Relaxed crystal structures

PbWO4 (P21/c), relaxed in r2SCAN:
{"group": "P2_1/n", "cell": {"a": 12.947, "b": 7.101, "c": 7.368, "beta": 91.88}, "sites": [["Pb", "4e", 0.1483, 0.6915, 0.1529], ["Pb", "4e", 0.1569, 0.9285, 0.6248], ["W", "4e", 0.0838, 0.1576, 0.091], ["W", "4e", 0.0825, 0.4476, 0.6576], ["O", "4e", 0.1165, 0.0063, 0.2819], ["O", "4e", 0.1757, 0.5807, 0.7914], ["O", "4e", 0.0594, 0.6319, 0.4702], ["O", "4e", 0.2103, 0.2416, 0.0424], ["O", "4e", 0.0347, 0.2843, 0.8367], ["O", "4e", 0.1653, 0.2928, 0.5481], ["O", "4e", 0.0317, 0.3615, 0.2027], ["O", "4e", 0.0769, 0.9267, 0.9357]]}

SnWO4 (P21/c), relaxed in r2SCAN:
{"group": "P2_1/n", "cell": {"a": 13.039, "b": 7.116, "c": 7.417, "beta": 93.52}, "sites": [["Sn", "4e", 0.1392, 0.7228, 0.1588], ["Sn", "4e", 0.1685, 0.9683, 0.5916], ["W", "4e", 0.0817, 0.1628, 0.0912], ["W", "4e", 0.0792, 0.4594, 0.6645], ["O", "4e", 0.123, 0.0045, 0.2842], ["O", "4e", 0.1783, 0.5715, 0.8027], ["O", "4e", 0.0647, 0.6212, 0.4657], ["O", "4e", 0.2029, 0.2575, 0.0453], ["O", "4e", 0.0255, 0.2948, 0.8469], ["O", "4e", 0.1523, 0.2791, 0.5687], ["O", "4e", 0.0257, 0.3496, 0.2164], ["O", "4e", 0.0783, 0.9284, 0.9487]]}

PbTeO4 (P21/c), relaxed in r2SCAN:
{"group": "P2_1/n", "cell": {"a": 13.022, "b": 7.198, "c": 7.484, "beta": 95.88}, "sites": [["Pb", "4e", 0.1807, 0.709, 0.1749], ["Pb", "4e", 0.1895, 0.9279, 0.6554], ["Te", "4e", 0.0746, 0.1601, 0.0814], ["Te", "4e", 0.0582, 0.4708, 0.6882], ["O", "4e", 0.1316, 0.0077, 0.2695], ["O", "4e", 0.1543, 0.6184, 0.8242], ["O", "4e", 0.0576, 0.6352, 0.4701], ["O", "4e", 0.2054, 0.238, 0.0318], ["O", "4e", 0.0102, 0.3104, 0.8762], ["O", "4e", 0.1625, 0.312, 0.6315], ["O", "4e", 0.0561, 0.3644, 0.2405], ["O", "4e", 0.0694, 0.9405, 0.9152]]}

PbMoO4 (P21/c), relaxed in r2SCAN:
{"group": "P2_1/n", "cell": {"a": 12.928, "b": 7.05, "c": 7.341, "beta": 91.05}, "sites": [["Pb", "4e", 0.1383, 0.6795, 0.1498], ["Pb", "4e", 0.1483, 0.9284, 0.6318], ["Mo", "4e", 0.0883, 0.1565, 0.0914], ["Mo", "4e", 0.0916, 0.4455, 0.6467], ["O", "4e", 0.1084, 0.0151, 0.2886], ["O", "4e", 0.1795, 0.5806, 0.7859], ["O", "4e", 0.0547, 0.6404, 0.4798], ["O", "4e", 0.2142, 0.2377, 0.0454], ["O", "4e", 0.0445, 0.2718, 0.8146], ["O", "4e", 0.1749, 0.308, 0.5221], ["O", "4e", 0.0313, 0.3703, 0.1776], ["O", "4e", 0.0786, 0.9221, 0.9414]]}

BiVO4 (P21/c), relaxed in r2SCAN:
{"group": "P2_1/n", "cell": {"a": 12.249, "b": 6.772, "c": 7.184, "beta": 88.9}, "sites": [["Bi", "4e", 0.1272, 0.7194, 0.1794], ["Bi", "4e", 0.1332, 0.9992, 0.6665], ["V", "4e", 0.0975, 0.1913, 0.0955], ["V", "4e", 0.1003, 0.4789, 0.6353], ["O", "4e", 0.0864, 0.0219, 0.2877], ["O", "4e", 0.1988, 0.6026, 0.7571], ["O", "4e", 0.0543, 0.6556, 0.4722], ["O", "4e", 0.2238, 0.2814, 0.1005], ["O", "4e", 0.0641, 0.2664, 0.8179], ["O", "4e", 0.1734, 0.3233, 0.5075], ["O", "4e", 0.0191, 0.3821, 0.1731], ["O", "4e", 0.1026, 0.942, 0.9561]]}

GaVO4 (P-1), relaxed in r2SCAN:
{"group": "P-1", "cell": {"a": 6.643, "b": 7.936, "c": 9.257, "alpha": 96.67, "beta": 106.57, "gamma": 101.42}, "sites": [["Ga", "2i", 0.7519, 0.6965, 0.4111], ["Ga", "2i", 0.4654, 0.8857, 0.2099], ["Ga", "2i", 0.9672, 0.3056, 0.0126], ["V", "2i", 0.0048, 0.9965, 0.2569], ["V", "2i", 0.1983, 0.5998, 0.3435], ["V", "2i", 0.5194, 0.2989, 0.129], ["O", "2i", 0.6445, 0.486, 0.2541], ["O", "2i", 0.2591, 0.4351, 0.4267], ["O", "2i", 0.051, 0.6973, 0.4292], ["O", "2i", 0.161, 0.0935, 0.4308], ["O", "2i", 0.4526, 0.7409, 0.3605], ["O", "2i", 0.7601, 0.8632, 0.2638], ["O", "2i", 0.5276, 0.1239, 0.2203], ["O", "2i", 0.151, 0.8714, 0.1734], ["O", "2i", 0.3557, 0.7272, 0.0189], ["O", "2i", 0.2614, 0.295, 0.0388], ["O", "2i", 0.9478, 0.1476, 0.1539], ["O", "2i", 0.0517, 0.5267, 0.1464]]}

BaWO4 (P21/c), relaxed in r2SCAN:
{"group": "P2_1/n", "cell": {"a": 13.274, "b": 7.167, "c": 7.513, "beta": 94.27}, "sites": [["Ba", "4e", 0.1575, 0.6539, 0.1577], ["Ba", "4e", 0.1464, 0.9368, 0.6433], ["W", "4e", 0.0814, 0.1564, 0.0925], ["W", "4e", 0.0838, 0.4454, 0.6569], ["O", "4e", 0.1125, 0.0232, 0.2903], ["O", "4e", 0.1718, 0.5856, 0.7921], ["O", "4e", 0.0536, 0.6351, 0.4759], ["O", "4e", 0.2056, 0.2486, 0.0618], ["O", "4e", 0.0465, 0.2736, 0.823], ["O", "4e", 0.1701, 0.3116, 0.5441], ["O", "4e", 0.0261, 0.3642, 0.1868], ["O", "4e", 0.0746, 0.9263, 0.9509]]}
